Relaxed structures: F-43m InP(110) on P41212 SiO2(001)

5 cells of InP(110) on 5 of SiO2(001), with [1-12] along [110]; the film is strained by +4.7% and −4.3% in the plane and −0.4% along its normal. The learned potential PET-MAD placed the film on the substrate, for up to three pairs of terminations. DFT then relaxed up to 6 Å on each side of the interface, with the rest of the substrate held and the rest of the film rigid, and the same atoms of each slab alone.

The interface (55 In, 110 O, 55 P and 55 Si atoms), relaxed in r2SCAN+rVV10:
275
Lattice="4.9536 4.9536 0 -14.861 9.9073 0 0 0 53.76" pbc="T T F"
O -0.788 1.311 6.723
O -5.742 6.264 6.723
O -0.788 6.264 6.723
O -10.696 11.218 6.723
O -5.742 11.218 6.723
Si 0.475 0.943 7.468
Si -4.478 5.897 7.468
Si 0.475 5.897 7.468
Si -9.432 10.851 7.468
Si -4.478 10.851 7.468
O -3.851 4.433 7.635
O 1.103 4.433 7.635
O -13.758 9.386 7.635
O -8.805 9.386 7.635
O -3.851 9.386 7.635
O 1.343 1.916 8.404
O -8.564 6.87 8.404
O -3.611 6.87 8.404
O 1.343 6.87 8.404
O -8.564 11.824 8.404
Si -3.424 3.457 8.854
Si 1.529 3.457 8.854
Si -8.378 8.41 8.854
Si -3.424 8.41 8.854
Si -8.378 13.364 8.854
O -1.89 3.668 9.291
O 3.064 3.668 9.291
O -11.797 8.622 9.291
O -6.844 8.622 9.291
O -1.89 8.622 9.291
O -4.367 3.775 10.133
O 0.586 3.775 10.133
O -9.321 8.728 10.133
O -4.367 8.728 10.133
O -9.321 13.682 10.133
Si -5.907 3.99 10.566
Si -0.954 3.99 10.566
Si -10.861 8.944 10.566
Si -5.907 8.944 10.566
Si -10.861 13.897 10.566
O -6.117 5.529 11.004
O -1.163 5.529 11.004
O 3.791 5.529 11.004
O -11.07 10.483 11.004
O -6.117 10.483 11.004
O -1.303 3.046 11.824
O -11.21 7.999 11.824
O -6.256 7.999 11.824
O -1.303 7.999 11.824
O -11.21 12.953 11.824
Si -1.513 1.512 12.274
Si -6.466 6.466 12.274
Si -1.513 6.466 12.274
Si -11.42 11.42 12.274
Si -6.466 11.42 12.274
O -7.999 6.256 12.724
O -3.046 6.256 12.724
O 1.908 6.256 12.724
O -12.953 11.21 12.724
O -7.999 11.21 12.724
O -0.569 1.174 13.538
O -5.523 6.128 13.538
O -0.569 6.128 13.538
O -10.476 11.082 13.538
O -5.523 11.082 13.538
Si 0.964 0.964 13.988
Si -3.989 5.918 13.988
Si 0.964 5.918 13.988
Si -8.943 10.872 13.988
Si -3.989 10.872 13.988
O -3.779 4.385 14.438
O 1.174 4.385 14.438
O -13.687 9.338 14.438
O -8.733 9.338 14.438
O -3.779 9.338 14.438
O 1.302 1.908 15.251
O -8.605 6.862 15.251
O -3.651 6.862 15.251
O 1.302 6.862 15.251
O -8.605 11.815 15.251
Si -3.441 3.441 15.701
Si 1.512 3.441 15.701
Si -8.395 8.395 15.701
Si -3.441 8.395 15.701
Si -8.395 13.348 15.701
O -1.908 3.651 16.151
O 3.046 3.651 16.151
O -11.815 8.605 16.151
O -6.862 8.605 16.151
O -1.908 8.605 16.151
O -4.385 3.779 16.965
O 0.569 3.779 16.965
O -9.338 8.733 16.965
O -4.385 8.733 16.965
O -9.338 13.687 16.965
Si -5.918 3.989 17.415
Si -0.964 3.989 17.415
Si 3.989 3.989 17.415
Si -10.872 8.943 17.415
Si -5.918 8.943 17.415
O -6.128 5.523 17.865
O -1.174 5.523 17.865
O 3.779 5.523 17.865
O -11.082 10.476 17.865
O -6.128 10.476 17.865
O -1.303 3.046 18.679
O -11.21 7.999 18.679
O -6.256 7.999 18.679
O -1.303 7.999 18.679
O -11.21 12.953 18.679
Si -1.513 1.512 19.129
Si -6.466 6.466 19.129
Si -1.513 6.466 19.129
Si -11.42 11.42 19.129
Si -6.466 11.42 19.129
O 1.874 6.303 19.429
O -3.044 6.314 19.579
O -12.958 11.162 19.554
O -8.001 11.15 19.581
O -7.96 6.134 19.706
O -0.566 1.312 20.433
O -5.496 6.064 20.359
O -0.543 6.181 20.405
O -5.541 10.979 20.354
O -10.485 11.159 20.412
Si 1.023 5.969 20.745
Si -3.97 5.864 20.815
Si 0.983 1.075 20.869
Si -4.05 10.736 20.905
Si -8.961 10.884 20.855
O 1.296 4.418 21.083
O -3.575 4.339 21.173
O -13.855 9.449 21.376
O -8.945 9.351 21.368
O -3.978 9.244 21.535
O 1.578 2.051 22.039
O 1.583 6.846 21.987
O -8.855 6.788 22.142
O -8.514 11.869 22.057
O -3.746 6.716 22.156
Si 1.658 3.628 22.436
Si -3.417 3.428 22.498
Si -8.681 8.317 22.576
Si -8.478 13.402 22.561
Si -3.759 8.204 22.768
O -7.128 8.459 22.965
O -11.951 8.87 23.024
O 3.023 4.208 23.093
O -4.707 3.595 23.426
O -2.119 3.813 23.391
O -2.315 8.487 23.411
O 0.483 3.885 23.512
O -0.948 6.174 23.483
O -9.469 13.5 23.838
O -9.578 8.545 23.903
Si -0.862 4.65 23.996
Si -1.017 7.72 24.014
O -4.845 8.247 23.986
Si 4.111 4.52 24.302
Si -11.045 9.105 24.35
Si -6.419 8.386 24.405
O -0.337 1.051 24.642
O -10.888 10.61 24.825
O -6.637 9.682 25.277
O -0.982 7.803 25.596
P -7.698 6.762 25.821
In 0.898 2.261 25.922
P -4.069 5.888 25.98
In -9.564 11.709 26.028
P -7.06 12.749 25.989
P 3.32 3.472 26.126
P -0.489 4.407 26.185
In -5.259 10.937 26.21
In -6.243 4.75 26.488
In -2.877 3.886 26.705
In -7.754 8.258 27.963
In -0.242 6.184 28.124
In -11.861 9.162 28.134
P -9.523 10.156 28.093
P -13.721 10.943 28.145
In 3.775 4.965 28.155
In -3.994 7.179 28.152
P -5.462 9.298 28.207
P -2.826 2.008 28.302
P -1.736 8.208 28.45
In 1.335 2.626 30.193
P -0.285 4.64 30.212
P -8.098 6.802 30.158
In -9.431 11.577 30.231
P -7.131 12.633 30.225
In -2.607 3.668 30.292
P -4.187 5.696 30.257
In -5.433 10.684 30.317
P -11.184 13.494 30.282
In -6.524 4.798 30.405
P -2.707 2.189 32.33
In 3.9 5.158 32.33
In -0.062 6.149 32.33
In -4.025 7.14 32.33
In -7.988 8.13 32.33
P -1.716 8.133 32.33
In -11.951 9.121 32.33
P -5.679 9.124 32.33
P -9.642 10.114 32.33
P -13.605 11.105 32.33
In 1.424 2.682 34.403
In -2.539 3.672 34.403
In -6.502 4.663 34.403
P -0.23 4.665 34.403
P -4.193 5.656 34.403
P -8.156 6.647 34.403
In -5.511 10.607 34.403
In -9.474 11.598 34.403
P -7.165 12.591 34.403
P -11.128 13.582 34.403
P -2.707 2.189 36.476
In 3.9 5.158 36.476
In -0.062 6.149 36.476
In -4.025 7.14 36.476
In -7.988 8.13 36.476
P -1.716 8.133 36.476
In -11.951 9.121 36.476
P -5.679 9.124 36.476
P -9.642 10.114 36.476
P -13.605 11.105 36.476
In 1.424 2.682 38.55
In -2.539 3.672 38.55
In -6.502 4.663 38.55
P -0.23 4.665 38.55
P -4.193 5.656 38.55
P -8.156 6.647 38.55
In -5.511 10.607 38.55
In -9.474 11.598 38.55
P -7.165 12.591 38.55
P -11.128 13.582 38.55
P -2.707 2.189 40.623
In 3.9 5.158 40.623
In -0.062 6.149 40.623
In -4.025 7.14 40.623
In -7.988 8.13 40.623
P -1.716 8.133 40.623
In -11.951 9.121 40.623
P -5.679 9.124 40.623
P -9.642 10.114 40.623
P -13.605 11.105 40.623
In 1.413 2.705 42.658
In -2.55 3.696 42.658
In -6.512 4.687 42.658
P -0.234 4.697 42.718
P -4.197 5.688 42.718
P -8.16 6.679 42.718
In -5.522 10.631 42.658
In -9.485 11.622 42.658
P -7.169 12.623 42.718
P -11.132 13.614 42.718
P -2.708 2.198 44.744
P -1.717 8.142 44.744
P -5.68 9.133 44.744
P -9.643 10.124 44.744
P -13.606 11.114 44.744
In 3.905 5.17 44.845
In -0.057 6.161 44.845
In -4.02 7.152 44.845
In -7.983 8.142 44.845
In -11.946 9.133 44.845
In 1.466 3.106 46.375
In -2.497 4.096 46.375
In -6.46 5.087 46.375
In -5.469 11.031 46.375
In -9.432 12.022 46.375
P 3.747 3.841 47.049
P -0.216 4.831 47.049
P -4.179 5.822 47.049
P -8.142 6.813 47.049
P -7.151 12.757 47.049

The strained slab of F-43m InP(110) alone (55 In and 55 P atoms), relaxed in r2SCAN+rVV10:
110
Lattice="4.9536 4.9536 0 -14.861 9.9073 0 0 0 34.56" pbc="T T F"
P 3.751 3.844 6.694
P -0.212 4.835 6.694
P -4.175 5.826 6.694
P -8.138 6.817 6.694
P -7.147 12.761 6.694
In 1.47 3.099 7.368
In -2.493 4.09 7.367
In -6.456 5.081 7.367
In -5.465 11.025 7.367
In -9.427 12.016 7.367
In 3.901 5.156 8.896
In -0.063 6.147 8.896
In -4.025 7.138 8.896
In -7.988 8.129 8.896
In -11.951 9.119 8.896
P -2.706 2.189 9.008
P -1.715 8.133 9.008
P -5.678 9.124 9.008
P -9.641 10.115 9.008
P -13.603 11.105 9.008
P -0.234 4.695 11.035
P -4.197 5.686 11.035
P -8.16 6.677 11.035
P -7.169 12.621 11.035
P -11.132 13.612 11.035
In 1.41 2.7 11.089
In -2.553 3.691 11.089
In -6.516 4.682 11.089
In -5.525 10.626 11.089
In -9.488 11.617 11.09
P -2.717 2.188 13.133
In 3.89 5.158 13.133
In -0.073 6.148 13.133
In -4.036 7.139 13.133
In -7.999 8.13 13.133
P -1.726 8.132 13.133
In -11.961 9.121 13.133
P -5.689 9.123 13.133
P -9.652 10.114 13.133
P -13.615 11.104 13.133
In 1.413 2.681 15.206
In -2.55 3.672 15.206
In -6.512 4.662 15.206
P -0.24 4.665 15.206
P -4.203 5.655 15.206
P -8.166 6.646 15.206
In -5.522 10.607 15.206
In -9.485 11.597 15.206
P -7.175 12.591 15.206
P -11.138 13.581 15.206
P -2.717 2.188 17.28
In 3.89 5.158 17.28
In -0.073 6.148 17.28
In -4.036 7.139 17.28
In -7.999 8.13 17.28
P -1.726 8.132 17.28
In -11.961 9.121 17.28
P -5.689 9.123 17.28
P -9.652 10.114 17.28
P -13.615 11.104 17.28
In 1.413 2.681 19.353
In -2.55 3.672 19.353
In -6.512 4.662 19.353
P -0.24 4.665 19.353
P -4.203 5.655 19.353
P -8.166 6.646 19.353
In -5.522 10.607 19.353
In -9.485 11.597 19.353
P -7.175 12.591 19.353
P -11.138 13.581 19.353
P -2.717 2.188 21.426
In 3.89 5.158 21.426
In -0.073 6.148 21.426
In -4.036 7.139 21.426
In -7.999 8.13 21.426
P -1.726 8.132 21.426
In -11.961 9.121 21.426
P -5.689 9.123 21.426
P -9.652 10.114 21.426
P -13.615 11.104 21.426
In 1.403 2.705 23.461
In -2.56 3.696 23.461
In -6.523 4.686 23.461
P -0.244 4.697 23.521
P -4.207 5.688 23.521
P -8.17 6.678 23.521
In -5.532 10.631 23.461
In -9.495 11.621 23.461
P -7.179 12.623 23.521
P -11.142 13.613 23.521
P -2.718 2.197 25.547
P -1.728 8.142 25.547
P -5.69 9.132 25.547
P -9.653 10.123 25.547
P -13.616 11.114 25.547
In 3.895 5.17 25.648
In -0.068 6.16 25.648
In -4.031 7.151 25.648
In -7.994 8.142 25.648
In -11.957 9.133 25.648
In 1.456 3.105 27.178
In -2.507 4.096 27.178
In -6.47 5.086 27.178
In -5.48 11.031 27.178
In -9.442 12.022 27.178
P 3.736 3.84 27.853
P -0.227 4.831 27.853
P -4.189 5.822 27.853
P -8.152 6.812 27.853
P -7.162 12.757 27.853

The interface (55 In, 110 O, 55 P and 55 Si atoms), relaxed in r2SCAN+rVV10:
275
Lattice="4.9536 4.9536 0 -14.861 9.9073 0 0 0 56" pbc="T T F"
O -1.911 1.301 7.508
O -6.865 6.255 7.508
O -1.911 6.255 7.508
O -11.818 11.208 7.508
O -6.865 11.208 7.508
Si -8.001 5.896 8.434
Si -3.047 5.896 8.434
Si 1.906 5.896 8.434
Si -12.954 10.85 8.434
Si -8.001 10.85 8.434
O -3.693 4.457 8.733
O 1.261 4.457 8.733
O -13.6 9.41 8.733
O -8.646 9.41 8.733
O -3.693 9.41 8.733
O 1.221 1.936 9.505
O -8.686 6.889 9.505
O -3.732 6.889 9.505
O 1.221 6.889 9.505
O -8.686 11.843 9.505
Si -3.45 3.454 9.98
Si 1.504 3.454 9.98
Si -8.403 8.407 9.98
Si -3.45 8.407 9.98
Si -8.403 13.361 9.98
O -1.915 3.633 10.453
O 3.039 3.633 10.453
O -11.822 8.587 10.453
O -6.868 8.587 10.453
O -1.915 8.587 10.453
O -4.394 3.786 11.241
O 0.56 3.786 11.241
O -9.347 8.74 11.241
O -4.394 8.74 11.241
O -9.347 13.693 11.241
Si -5.922 3.989 11.708
Si -0.968 3.989 11.708
Si 3.986 3.989 11.708
Si -10.875 8.943 11.708
Si -5.922 8.943 11.708
O -6.139 5.525 12.151
O -1.185 5.525 12.151
O 3.769 5.525 12.151
O -11.092 10.478 12.151
O -6.139 10.479 12.151
O -1.303 3.046 12.973
O -11.21 7.999 12.973
O -6.256 7.999 12.973
O -1.303 7.999 12.973
O -11.21 12.953 12.973
Si -1.513 1.512 13.422
Si -6.466 6.466 13.422
Si -1.513 6.466 13.422
Si -11.42 11.42 13.422
Si -6.466 11.42 13.422
O -7.999 6.256 13.872
O -3.046 6.256 13.872
O 1.908 6.256 13.872
O -12.953 11.21 13.872
O -7.999 11.21 13.872
O -0.569 1.174 14.686
O -5.523 6.128 14.686
O -0.569 6.128 14.686
O -10.476 11.082 14.686
O -5.523 11.082 14.686
Si 0.964 0.964 15.136
Si -3.989 5.918 15.136
Si 0.964 5.918 15.136
Si -8.943 10.872 15.136
Si -3.989 10.872 15.136
O -3.779 4.385 15.586
O 1.174 4.385 15.586
O -13.687 9.338 15.586
O -8.733 9.338 15.586
O -3.779 9.338 15.586
O 1.302 1.908 16.4
O -8.605 6.862 16.4
O -3.651 6.862 16.4
O 1.302 6.862 16.4
O -8.605 11.815 16.4
Si -3.441 3.441 16.85
Si 1.512 3.441 16.85
Si -8.395 8.395 16.85
Si -3.441 8.395 16.85
Si -8.395 13.348 16.85
O -1.908 3.651 17.3
O 3.046 3.651 17.3
O -11.815 8.605 17.3
O -6.862 8.605 17.3
O -1.908 8.605 17.3
O -4.385 3.779 18.114
O 0.569 3.779 18.114
O -9.338 8.733 18.114
O -4.385 8.733 18.114
O -9.338 13.687 18.114
Si -5.918 3.989 18.564
Si -0.964 3.989 18.564
Si 3.989 3.989 18.564
Si -10.872 8.943 18.564
Si -5.918 8.943 18.564
O -6.128 5.523 19.014
O -1.174 5.523 19.014
O 3.779 5.523 19.014
O -11.082 10.476 19.014
O -6.128 10.476 19.014
O -1.303 3.046 19.828
O -11.21 7.999 19.828
O -6.256 7.999 19.828
O -1.303 7.999 19.828
O -11.21 12.953 19.828
Si -1.513 1.512 20.278
Si -6.466 6.466 20.278
Si -1.513 6.466 20.278
Si -11.42 11.42 20.278
Si -6.466 11.42 20.278
O 1.902 6.122 20.624
O -12.98 11.259 20.645
O -3.023 6.078 20.72
O -8.001 11.258 20.744
O -7.975 6.173 20.775
O -5.486 6.204 21.542
O -0.557 6.186 21.541
O -0.585 1.291 21.576
O -10.504 11.099 21.56
O -5.488 11.172 21.564
Si 0.965 1.04 21.928
Si 0.97 5.848 21.91
Si -3.973 5.9 22.022
Si -8.961 10.962 22.004
Si -8.914 6.001 22.084
O -13.762 9.369 22.244
O 1.023 4.314 22.404
O -8.719 9.446 22.468
O -4.005 4.413 22.668
O -3.893 9.48 22.73
O 1.503 6.804 23.077
O -3.41 6.933 23.121
O 1.461 1.899 23.207
O -8.389 7.032 23.238
O -8.687 11.934 23.271
Si -8.549 13.506 23.598
Si 1.429 3.444 23.709
Si -8.306 8.567 23.745
Si -3.654 3.283 23.771
Si -3.535 8.365 23.846
O -11.919 8.826 23.964
O 2.865 3.927 24.221
O -2.247 3.706 24.447
O -6.95 9.179 24.379
O -2.183 8.807 24.607
O -1.063 1.359 24.771
O -9.484 14 24.794
O 0.324 3.593 24.902
O 0.206 7.975 24.923
O -9.461 8.699 24.898
O -4.668 8.162 24.971
Si 3.912 4.735 25.179
Si -10.983 8.816 25.234
Si -1.111 2.89 25.273
Si -1.226 8.039 25.699
Si -6.027 8.677 25.665
O -1.879 6.674 26.199
O -6.876 7.567 26.375
O -11.553 8.711 26.646
O 3.609 4.59 26.717
P -5.119 10.17 27.268
P -8.982 11.007 27.317
P -1.631 3.296 27.428
P -5.629 4.442 27.43
In -3.089 5.421 27.39
P -12.83 11.73 27.413
In -7.603 6.09 27.594
In -10.619 12.854 27.894
In 0.811 3.885 27.963
In -6.829 12.004 27.977
In -5.127 8.664 29.435
In -1.91 1.694 29.533
P -3.29 6.818 29.516
In -0.967 7.849 29.495
In -9.046 9.69 29.485
P 0.676 5.811 29.576
P -7.438 7.642 29.618
In -12.953 10.588 29.64
P 4.569 4.632 29.762
P -11.299 8.64 29.832
P -1.831 3.261 31.604
In -3.457 5.284 31.619
P -4.836 10.087 31.605
P 2.082 2.235 31.69
P -5.772 4.259 31.66
In 0.491 4.263 31.675
In -7.491 6.197 31.704
P -8.803 11.101 31.659
In -6.481 12.059 31.802
In -10.445 13.072 31.785
In -2.022 1.761 33.755
P 4.586 4.731 33.755
P 0.623 5.721 33.755
P -3.34 6.712 33.755
P -7.303 7.703 33.755
In -1.031 7.705 33.755
P -11.266 8.694 33.755
In -4.994 8.696 33.755
In -8.957 9.687 33.755
In -12.92 10.678 33.755
P 2.109 2.254 35.828
P -1.854 3.245 35.828
P -5.817 4.235 35.828
In 0.455 4.238 35.828
In -3.508 5.229 35.828
In -7.471 6.219 35.828
P -4.826 10.18 35.828
P -8.789 11.17 35.828
In -6.48 12.164 35.828
In -10.443 13.154 35.828
In -2.022 1.761 37.901
P 4.586 4.731 37.901
P 0.623 5.721 37.901
P -3.34 6.712 37.901
P -7.303 7.703 37.901
In -1.031 7.705 37.901
P -11.266 8.694 37.901
In -4.994 8.696 37.901
In -8.957 9.687 37.901
In -12.92 10.678 37.901
P 2.109 2.254 39.975
P -1.854 3.245 39.975
P -5.817 4.235 39.975
In 0.455 4.238 39.975
In -3.508 5.229 39.975
In -7.471 6.219 39.975
P -4.826 10.18 39.975
P -8.789 11.17 39.975
In -6.48 12.164 39.975
In -10.443 13.154 39.975
In -2.022 1.761 42.048
P 4.586 4.731 42.048
P 0.623 5.721 42.048
P -3.34 6.712 42.048
P -7.303 7.703 42.048
In -1.031 7.705 42.048
P -11.266 8.694 42.048
In -4.994 8.696 42.048
In -8.957 9.687 42.048
In -12.92 10.678 42.048
P 2.113 2.222 44.143
P -1.85 3.212 44.143
P -5.813 4.203 44.143
In 0.465 4.214 44.083
In -3.498 5.205 44.083
In -7.461 6.195 44.083
P -4.823 10.148 44.143
P -8.785 11.138 44.143
In -6.47 12.14 44.083
In -10.433 13.13 44.083
P 4.587 4.721 46.169
P 0.624 5.712 46.169
P -3.339 6.703 46.169
P -7.302 7.694 46.169
P -11.265 8.684 46.169
In -2.027 1.749 46.27
In -1.036 7.693 46.27
In -4.999 8.684 46.27
In -8.962 9.675 46.27
In -12.925 10.666 46.27
In 0.413 3.814 47.8
In -3.55 4.804 47.8
In -7.513 5.795 47.8
In -6.522 11.739 47.8
In -10.485 12.73 47.8
P -1.868 3.079 48.475
P -5.831 4.069 48.475
P -4.84 10.014 48.475
P -8.803 11.004 48.475
P -12.766 11.995 48.475
